Relaxed structures from a DFT study of the aqueous cleavage of the Si-O bond of Si(CH3)3-OSi(OH)3 (a cluster model of a silylated oxide or low-k film) by acetic acid; 3 further explicit waters

They can include metastable forms and fragments. Learned potentials proposed many of the starting structures.

The reactants' complex (5 C, 22 H, 9 O and 2 Si atoms, singlet), relaxed in B3LYP-D4 in a continuum of water:
38
pbc="F F F"
C 1.55 0.753 -1.184
Si 0.041 1.759 -0.756
C -0.924 2.226 -2.278
C 0.487 3.255 0.257
O -0.96 0.808 0.22
Si -1.483 -0.747 0.196
O -0.307 -1.688 0.87
O -1.721 -1.312 -1.31
O -2.911 -0.85 0.96
O 0.333 -2.676 -2.398
C 1.337 -3.102 -1.826
C 2.461 -3.79 -2.54
O 1.529 -2.979 -0.526
O 0.947 -0.627 2.969
O -0.801 1.519 2.955
O -3.244 0.338 3.352
H 2.26 1.357 -1.773
H 1.284 -0.134 -1.781
H 2.066 0.411 -0.272
H -0.316 2.866 -2.94
H -1.838 2.782 -2.011
H -1.22 1.33 -2.847
H 1.075 2.978 1.147
H 1.093 3.95 -0.347
H -0.414 3.794 0.592
H 0.192 -1.32 1.656
H -0.971 -1.808 -1.728
H -3.057 -0.401 1.836
H -2.418 0.877 3.36
H 2.731 -4.718 -2.016
H 3.344 -3.13 -2.52
H 2.185 -4.001 -3.58
H 1.842 -0.339 2.734
H 0.433 0.206 3.09
H -0.557 2.431 3.174
H -0.868 1.487 1.977
H -3.969 0.981 3.346
H 0.783 -2.488 -0.058

The products' complex (5 C, 22 H, 9 O and 2 Si atoms, singlet), relaxed in B3LYP-D4 in a continuum of water:
38
pbc="F F F"
C -0.029 -2.161 -0.029
Si -1.791 -1.58 0.023
C -2.994 -2.986 -0.11
C -2.183 -0.463 1.453
O 1.067 1.181 0.82
Si 2.534 1.569 0.187
O 2.834 0.384 -0.918
O 2.562 3.048 -0.496
O 3.634 1.631 1.379
O -0.754 1.076 -1.238
C -1.588 0.431 -1.879
C -2.11 0.862 -3.215
O -2.095 -0.702 -1.444
O 0.482 3.377 -2.185
O 3.771 -0.537 2.964
O 1.043 -0.543 3.006
H 0.149 -2.786 -0.919
H 0.681 -1.322 -0.04
H 0.181 -2.773 0.865
H -4.033 -2.619 -0.153
H -2.8 -3.593 -1.009
H -2.9 -3.642 0.771
H -3.213 -0.079 1.372
H -1.494 0.39 1.518
H -2.108 -1.036 2.393
H 3.612 0.48 -1.487
H 1.836 3.247 -1.146
H 3.75 0.837 1.969
H 0.337 1.035 0.178
H -3.207 0.942 -3.166
H -1.672 1.82 -3.518
H -1.872 0.085 -3.959
H -0.066 2.604 -1.915
H -0.057 4.155 -1.973
H 2.792 -0.637 3.084
H 4.119 -0.343 3.848
H 0.63 -1.383 2.755
H 0.951 0.033 2.213

An intermediate (5 C, 22 H, 9 O and 2 Si atoms, singlet), relaxed in B3LYP-D4 in a continuum of water:
38
pbc="F F F"
C 1.098 0.568 1.706
Si -0.521 0.331 0.766
C -0.915 0.494 -1.076
C -1.97 -0.099 1.883
O 0.031 -1.486 0.405
Si -0.72 -2.913 0.338
O -2.296 -2.815 -0.123
O -0.735 -3.682 1.794
O 0.017 -3.9 -0.742
O 0.731 3.064 -0.238
C -0.286 3.223 0.474
C -0.82 4.614 0.737
O -0.953 2.264 1.008
O 2.399 1.288 -1.459
O 1.149 -2.656 -2.998
O 2.095 -1.225 -1.004
H 1.982 0.506 1.056
H 1.183 -0.249 2.441
H 1.139 1.524 2.245
H -1.371 1.455 -1.349
H -0.026 0.344 -1.704
H -1.622 -0.31 -1.338
H -2.914 -0.134 1.313
H -1.836 -1.072 2.38
H -2.091 0.661 2.67
H -2.904 -2.293 0.421
H 0.081 -3.671 2.316
H 0.355 -3.515 -1.579
H 1.752 1.862 -0.97
H -1.761 4.739 0.177
H -1.056 4.737 1.804
H -0.107 5.384 0.416
H 3.275 1.587 -1.169
H 2.225 -0.222 -1.196
H 0.549 -2.192 -3.605
H 1.744 -3.174 -3.564
H 1.251 -1.345 -0.377
H 1.848 -1.69 -1.858

A reactant or product on its own (3 C, 12 H, 4 O and 2 Si atoms, singlet), relaxed in B3LYP-D4 in a continuum of water:
21
pbc="F F F"
C 0.528 1.488 2.069
Si 0.647 0.422 0.548
C 1.447 1.34 -0.864
C 1.53 -1.18 0.903
O -0.928 0.057 0.106
Si -1.859 -0.747 -0.932
O -2.754 -1.91 -0.203
O -0.844 -1.36 -2.069
O -3.027 0.198 -1.583
H 0.018 0.955 2.888
H -0.031 2.415 1.86
H 1.535 1.771 2.421
H 0.89 2.262 -1.099
H 1.481 0.718 -1.773
H 2.481 1.623 -0.605
H 1.024 -1.739 1.708
H 1.561 -1.822 0.007
H 2.569 -0.99 1.221
H -2.29 -2.606 0.285
H -1.22 -1.874 -2.798
H -2.757 0.979 -2.088
